Relaxed surfaces of Sc2WO6 (P321)

Miller indices refer to the conventional cell with roughly a = 8.8 Å, c = 4.8 Å. A slab's termination, or an adsorbate's site, needn't be the most stable one. Unless it was free, the lattice is the bulk crystal's, which may come from another functional.

A (10-11) slab (54 O, 18 Sc and 9 W atoms), relaxed in r2SCAN with the first 32 atoms held:
81
Lattice="8.7376 0 0 4.3688 8.9463 0 0 0 27.0547" pbc="T T F"
O 3.018 4.366 11.516
Sc 6.139 6.365 11.524
O 5.768 8.435 11.487
O 11.755 8.364 11.531
O 5.768 4.295 11.56
O 8.601 8.411 11.798
Sc 2.767 1.038 12.062
Sc 10.037 4.462 12.724
O 1.289 2.309 12.809
O 4.321 2.316 12.809
W 4.369 4.233 12.871
O 4.528 6.142 12.936
O 7.289 2.075 12.956
O 10.178 6.501 13.003
O 7.434 6.301 13.129
W 8.738 7.638 13.542
Sc 11.94 7.638 13.542
O 3.065 0.028 13.955
O 0.159 0.187 14.147
O 2.92 4.254 14.127
O 10.178 8.775 14.081
W 8.738 2.097 14.212
O 5.658 4.021 14.275
O 8.689 4.013 14.275
Sc 5.668 1.868 14.36
Sc 7.136 5.292 15.021
O 8.601 6.864 15.286
O 1.399 2.034 15.523
O 7.387 1.963 15.568
O 5.768 6.841 15.597
O 11.755 6.912 15.552
Sc 6.139 8.911 15.56
O 5.65 2.121 7.295
O 5.926 6.006 7.313
O 2.932 1.816 7.551
Sc 6.034 4.148 7.716
O 8.631 5.944 7.774
Sc 7.03 7.319 8.161
W 4.445 1.687 8.554
O 8.751 8.767 8.624
O 5.644 8.77 8.741
O 4.462 3.743 8.857
O 10.278 4.01 8.893
Sc 1.489 1.934 8.954
O 7.515 3.765 9.016
O 11.671 8.354 8.972
W 8.849 5.165 9.37
Sc 3.225 5.089 9.668
O 7.442 6.408 9.947
O 10.215 6.282 10.04
O 5.716 1.544 10.072
O 3.01 1.745 10.149
O 4.586 6.557 10.095
W 4.319 8.487 10.106
O 8.675 1.468 10.239
Sc 10.049 8.388 10.265
Sc 7.191 2.788 10.896
O 8.679 4.302 11.205
O 4.281 1.991 16.004
Sc 2.846 3.521 16.066
O 4.362 4.841 16.767
Sc 10.047 6.958 16.797
O 7.147 4.374 16.895
W 4.308 6.747 16.941
O 10.079 4.728 17.029
O 4.64 8.661 17.112
O 7.471 8.89 17.113
O 5.842 0.048 17.239
Sc 7.585 1.177 17.391
W 4.416 1.26 17.859
W 8.505 4.374 18.078
O 11.673 6.813 18.104
O 8.874 2.622 18.223
O 6.05 2.218 18.343
O 3.663 2.88 18.318
Sc 5.478 4.203 18.336
O 8.678 6.398 18.272
O 5.615 6.381 18.403
Sc 7.231 7.65 18.629
O 3.937 0.317 19.357
O 7.368 4.497 19.477

A (10-11) slab (54 O, 18 Sc and 9 W atoms), relaxed in r2SCAN with the first 33 atoms held:
81
Lattice="8.7376 0 0 4.3688 8.9463 0 0 0 26.7724" pbc="T T F"
O 8.601 4.319 11.249
O 3.018 4.366 11.516
Sc 6.139 6.365 11.524
O 5.768 8.435 11.487
O 11.755 8.364 11.531
O 5.768 4.295 11.56
O 8.601 8.411 11.798
Sc 2.767 1.038 12.062
Sc 10.037 4.462 12.724
O 1.289 2.309 12.809
O 4.321 2.316 12.809
W 4.369 4.233 12.871
O 4.528 6.142 12.936
O 7.289 2.075 12.956
O 10.178 6.501 13.003
O 7.434 6.301 13.129
W 8.738 7.638 13.542
Sc 11.94 7.638 13.542
O 3.065 0.028 13.955
O 0.159 0.187 14.147
O 2.92 4.254 14.127
O 10.178 8.775 14.081
W 8.738 2.097 14.212
O 5.658 4.021 14.275
O 8.689 4.013 14.275
Sc 5.668 1.868 14.36
Sc 7.136 5.292 15.021
O 8.601 6.864 15.286
O 1.399 2.034 15.523
O 7.387 1.963 15.568
O 5.768 6.841 15.597
O 11.755 6.912 15.552
Sc 6.139 8.911 15.56
O 5.774 6.126 7.347
O 5.627 2.144 7.358
O 2.949 1.731 7.566
O 4.422 5.61 7.562
Sc 5.817 4.136 7.792
O 8.436 5.861 7.787
Sc 7.12 7.429 8.3
W 4.434 1.65 8.627
O 8.756 8.691 8.655
O 5.631 8.755 8.738
Sc 1.477 1.896 8.932
O 10.205 3.969 8.859
O 11.676 8.284 8.983
O 4.431 3.551 9.102
O 7.37 3.797 9.09
W 8.791 5.087 9.39
Sc 3.264 5.17 9.513
O 10.195 6.218 9.99
O 7.481 6.474 9.999
O 5.719 1.433 10.114
O 2.973 1.652 10.148
O 4.605 6.554 10.138
W 4.306 8.486 10.127
O 8.647 1.465 10.211
Sc 10.045 8.297 10.289
Sc 7.127 2.76 10.93
O 4.338 1.985 16.005
Sc 2.878 3.474 16.015
O 4.29 4.874 16.706
Sc 10.043 7.024 16.774
W 4.288 6.783 16.937
O 10.325 4.791 17.028
O 6.966 4.472 17.085
O 4.665 8.678 17.134
O 7.486 8.891 17.067
O 5.838 0.07 17.242
Sc 7.57 1.223 17.412
W 8.681 4.386 17.753
W 4.397 1.239 17.877
O 8.565 6.356 18.114
O 11.661 6.889 18.1
O 8.785 2.648 18.191
O 3.56 2.843 18.245
Sc 5.286 4.194 18.225
O 5.984 2.222 18.428
O 5.541 6.315 18.464
Sc 7.159 7.622 18.537
O 3.885 0.262 19.339

A (01-11) slab (54 O, 18 Sc and 9 W atoms), relaxed in r2SCAN with the first 32 atoms held:
81
Lattice="8.7376 0 0 -4.3688 8.9463 0 0 0 26.8794" pbc="T T F"
O 7.297 2.543 11.134
O -2.92 7.078 11.112
O 1.304 2.343 11.261
Sc 1.601 0.2 11.356
O 4.209 2.448 11.487
Sc 2.598 3.819 11.895
O 4.209 5.19 12.303
Sc 1.601 7.438 12.433
O 1.304 5.295 12.529
O 5.817 0.56 12.678
O -1.44 5.095 12.655
O 0.048 0.323 12.831
O 3.08 0.326 12.825
Sc 7.438 1.916 13.095
W 4.369 1.684 13.238
O 2.969 2.894 13.747
O 5.72 2.965 13.702
O 0.136 3.185 13.86
W 0 5.092 13.913
Sc 5.535 5.092 13.913
O 0.136 6.999 13.966
O -3.018 7.219 14.124
O 2.969 7.29 14.08
W 4.369 8.5 14.588
Sc -1.299 8.268 14.731
O 4.417 0.915 14.995
O 7.449 0.911 15.001
O 1.448 0.678 15.148
O -1.44 5.089 15.171
O 1.304 4.889 15.297
Sc 1.601 2.746 15.393
O 4.209 4.994 15.523
O -0.543 8.899 7.455
Sc 2.774 1.559 8.221
O 4.151 2.753 8.421
O 1.241 2.933 8.365
O 1.469 6.988 8.447
O 7.295 2.523 8.612
Sc 1.588 4.943 8.76
O -1.16 6.596 8.808
O 4.234 6.681 8.852
W -0.103 8.041 8.984
Sc 2.989 8.253 9.292
O 5.695 0.404 9.515
O 0.198 0.643 9.685
O 2.976 0.315 9.81
W -0.107 2.522 9.797
Sc 5.5 2.493 9.771
O 0.141 4.454 10.006
O 2.942 4.748 10.112
O 5.747 4.671 10.082
W 4.483 5.926 10.492
Sc -1.207 5.817 10.722
O 0.122 7.316 10.926
O 3.087 7.353 11.043
Sc 2.527 6.426 15.888
O 4.205 7.751 16.355
Sc 5.923 0.932 16.455
O -1.376 7.69 16.727
O 1.306 7.87 16.741
O -0.017 2.906 16.759
O 5.773 3.112 16.816
O 3.005 2.858 16.867
Sc -1.375 4.612 17.128
W 4.388 4.249 17.289
O 2.934 5.542 17.719
O 5.662 5.573 17.778
Sc -3.021 7.729 17.761
O 0.115 5.713 17.857
O 7.327 0.922 18.12
O 4.496 0.629 18.22
W 0.037 7.7 18.281
O 1.246 0.791 18.434
W -0.168 2.164 18.389
Sc 2.972 1.975 18.668
O -1.182 3.477 19.043
O 4.092 3.608 19.016
Sc 1.576 5.169 19.052
O -1.497 7.616 19.229
O 1.359 3.135 19.34
O 1.219 7.149 19.55

A (11-21) slab (72 O, 24 Sc and 12 W atoms), relaxed in r2SCAN with the first 44 atoms held:
108
Lattice="9.956 0 0 -1.5464 9.8352 0 0 0 27.5555" pbc="T T F"
W 7.267 0.736 11.434
W -0.404 7.29 11.431
O 2.677 2.094 11.601
O -0.779 5.423 11.657
O 5.163 8.762 11.74
Sc 7.386 4.37 11.863
Sc 3.17 7.975 11.863
O 1.34 6.886 12.121
Sc 0.882 1.032 12.184
O 5.33 3.796 12.226
O 8.913 0.229 12.277
Sc 4.572 1.884 12.391
Sc 1.151 4.809 12.391
Sc 6.859 8.022 12.739
O 6.349 6.024 12.799
O 0.311 2.959 12.934
O 2.501 9.683 12.86
W 4.575 5.351 13.044
O 6.511 1.28 13.11
O -1.074 7.664 13.189
O 2.922 4.454 13.389
O 3.94 7.046 13.66
O 7.854 3.866 13.895
O 1.644 0.474 14.046
O 0.253 5.181 14.314
O 3.904 1.97 14.383
O 6.234 8.692 14.587
W 3.43 0.131 14.653
W -0.401 3.412 14.657
O 4.965 4.77 14.824
O 1.509 8.099 14.879
O 8.997 1.602 14.963
Sc 7.004 0.816 15.085
Sc -0.282 7.046 15.085
O 3.628 9.562 15.344
Sc 3.17 3.708 15.406
O 7.618 6.471 15.448
O 1.245 2.905 15.499
Sc 6.859 4.56 15.613
Sc 3.439 7.484 15.613
Sc 0.738 0.863 15.961
O -1.319 8.7 16.022
O 6.335 2.524 16.082
O 2.599 5.635 16.157
O 1.658 8.3 7.481
O 5.546 4.746 7.596
O 3.929 9.727 7.832
O 7.66 6.397 7.939
O 1.6 3.348 8.19
O 6.943 2.681 8.322
O 8.487 9.286 8.341
W 7.149 4.738 8.385
O 2.755 6.15 8.421
W 3.226 8.139 8.366
O 8.992 4.122 8.568
O 4.968 7.385 8.713
Sc 5.192 1.706 8.777
Sc 0.917 5.215 8.823
O 3.01 1.071 8.918
Sc 7.04 8.182 8.987
Sc 0.33 9.062 8.96
Sc 8.773 2.067 9.131
Sc 4.361 5.389 9.361
O 4.059 3.326 9.489
O 0.139 6.999 9.599
O 7.848 0.28 9.67
W 2.269 2.59 9.706
O 6.525 5.032 10.038
O 2.603 8.559 9.972
O 0.601 1.769 10.14
O 1.685 4.391 10.447
O 5.546 1.201 10.674
O 7.725 7.598 10.817
O 7.934 2.506 10.984
O -0.009 9.116 11.084
O 3.986 6.046 11.299
O 8.815 3.957 16.313
W 6.884 8.025 16.278
O 2.734 0.491 16.416
O 5.216 7.11 16.575
O 6.2 9.711 16.89
O 0.19 6.591 17.069
O 3.902 3.05 17.21
O 2.584 7.904 17.516
O 6.206 4.629 17.597
O 0.066 1.571 17.727
W 5.813 2.819 17.997
W 1.904 6.143 17.965
O 7.251 7.501 18.036
O 1.306 4.324 18.191
Sc 1.948 9.781 18.227
O 5.345 0.896 18.281
Sc 9.227 3.726 18.48
Sc 5.357 6.514 18.547
O 7.472 2.376 18.669
O 3.521 5.563 18.778
Sc -0.789 7.102 18.783
Sc 7.212 0.07 18.869
Sc 3.013 3.431 18.943
O -0.033 9.16 18.888
W 0.597 0.985 19.332
O 2.556 1.475 19.332
O 8.612 5.318 19.259
O 5.001 8.194 19.377
O 4.959 3.293 19.532
O 1.128 6.748 19.468
O 9.088 0.1 19.902
O 0.331 2.579 20.121

A (10-12) slab (90 O, 30 Sc and 15 W atoms), relaxed in r2SCAN with the first 62 atoms held:
135
Lattice="8.7376 0 0 0 15.8686 0 0 0 28.2846" pbc="T T F"
O 7.387 12.736 11.731
O 1.399 12.816 11.706
Sc 5.668 8.659 11.892
Sc 7.136 0.226 12.05
O 1.44 3.833 12.026
O 7.434 4.058 11.955
W 0 8.4 11.977
O 4.232 12.714 12.002
O 4.528 4.163 12.181
O 0.159 10.23 12.525
O 8.601 1.679 12.705
W 4.369 5.993 12.73
O 5.809 10.56 12.681
Sc 2.767 14.168 12.657
Sc 1.299 5.734 12.815
O 3.065 10.335 12.752
O 5.768 1.577 13
O 3.018 1.657 12.975
O 7.289 8.101 13.197
O 1.289 7.838 13.28
O 4.321 7.831 13.278
Sc 6.139 3.588 13.491
W 4.369 11.523 13.491
Sc 7.571 11.523 13.491
O 1.289 15.207 13.703
O 4.321 15.214 13.704
O 7.289 14.944 13.786
O 3.018 5.52 14.007
O 5.768 5.599 13.982
Sc 1.299 1.442 14.168
O 3.065 12.71 14.231
W 4.369 1.184 14.252
O 8.601 5.498 14.277
Sc 2.767 8.878 14.325
O 5.809 12.485 14.302
O 0.159 12.815 14.457
O 4.528 3.014 14.801
Sc 7.136 6.951 14.933
O 7.434 3.118 15.028
O 1.44 3.344 14.957
O 4.232 10.331 14.981
W 0 14.645 15.006
Sc 5.668 14.386 15.09
O 1.399 10.229 15.276
O 7.387 10.309 15.251
O 2.92 0.885 15.473
O 5.658 0.621 15.556
O 8.689 0.614 15.554
W 0 4.306 15.767
Sc 3.203 4.306 15.767
Sc 1.771 12.24 15.767
O 5.658 7.991 15.978
O 8.689 7.998 15.98
O 2.92 7.728 16.061
O 7.387 14.172 16.283
O 1.399 14.251 16.258
Sc 5.668 10.094 16.444
O 7.434 5.494 16.506
W 0 9.836 16.528
Sc 7.136 1.661 16.601
O 1.44 5.268 16.578
O 4.232 14.15 16.553
O 3.89 11.305 7.358
O 5.974 9.501 7.999
O 3.224 8.662 8.197
O 5.675 0.605 8.317
O 2.969 0.134 8.435
Sc 2.913 12.727 8.488
W 4.341 10.049 8.6
O 4.438 13.864 9.038
O 1.277 13.788 9.071
Sc 6.056 2.46 9.248
O 7.302 13.164 9.22
O 5.867 4.346 9.31
Sc 7.279 10.412 9.317
W 4.472 15.766 9.449
O 8.569 4.032 9.735
O 3.03 11.204 9.67
O 5.578 11.17 9.784
Sc 1.5 15.798 9.818
O 0.271 11.34 9.854
Sc 2.892 7.745 10.022
O 4.444 1.736 10.211
O 7.461 1.667 10.43
O 1.505 1.926 10.36
O 4.34 8.947 10.384
W 8.675 13.198 10.399
Sc 7.056 5.347 10.466
Sc 5.648 13.067 10.586
O 1.403 8.838 10.689
O 7.374 8.917 10.663
O 5.716 15.167 10.832
O 8.648 15.028 10.902
O 3.014 15.341 10.93
W 0.049 2.886 11.131
O 8.716 6.612 11.332
Sc 1.802 10.874 11.273
Sc 3.183 2.79 11.421
O 2.918 6.253 11.44
O 5.621 6.573 11.38
O 4.536 5.574 16.698
O 0.283 11.684 17.125
Sc 1.478 7.233 17.223
O 3.136 11.793 17.19
O 8.604 3.166 17.297
O 5.85 11.985 17.282
Sc 2.824 15.575 17.264
O 5.831 2.916 17.532
O 3.023 3.164 17.505
W 4.497 7.351 17.456
O 7.345 9.697 17.67
Sc 6.046 4.846 17.892
O 1.291 9.249 17.885
O 4.415 9.269 17.865
Sc 7.645 13.003 17.916
O 1.197 0.552 18.091
O 4.228 0.871 18.132
O 7.068 0.408 18.229
W 4.433 12.962 18.199
O 5.825 6.868 18.518
O 3.034 7.071 18.519
Sc 2.914 10.335 18.493
Sc 1.372 2.435 18.608
O 5.99 13.746 18.943
W 4.338 2.673 19.04
O 3.552 14.394 18.986
O 0.132 14.143 19.086
W 8.346 0.01 19.477
O 4.957 4.327 19.464
O 3.973 11.743 19.489
Sc 5.316 15.694 19.459
O 2.806 2.665 19.986
O 0.257 1.54 20.169
O 5.3 1.683 20.221
O 7.114 15.494 20.685
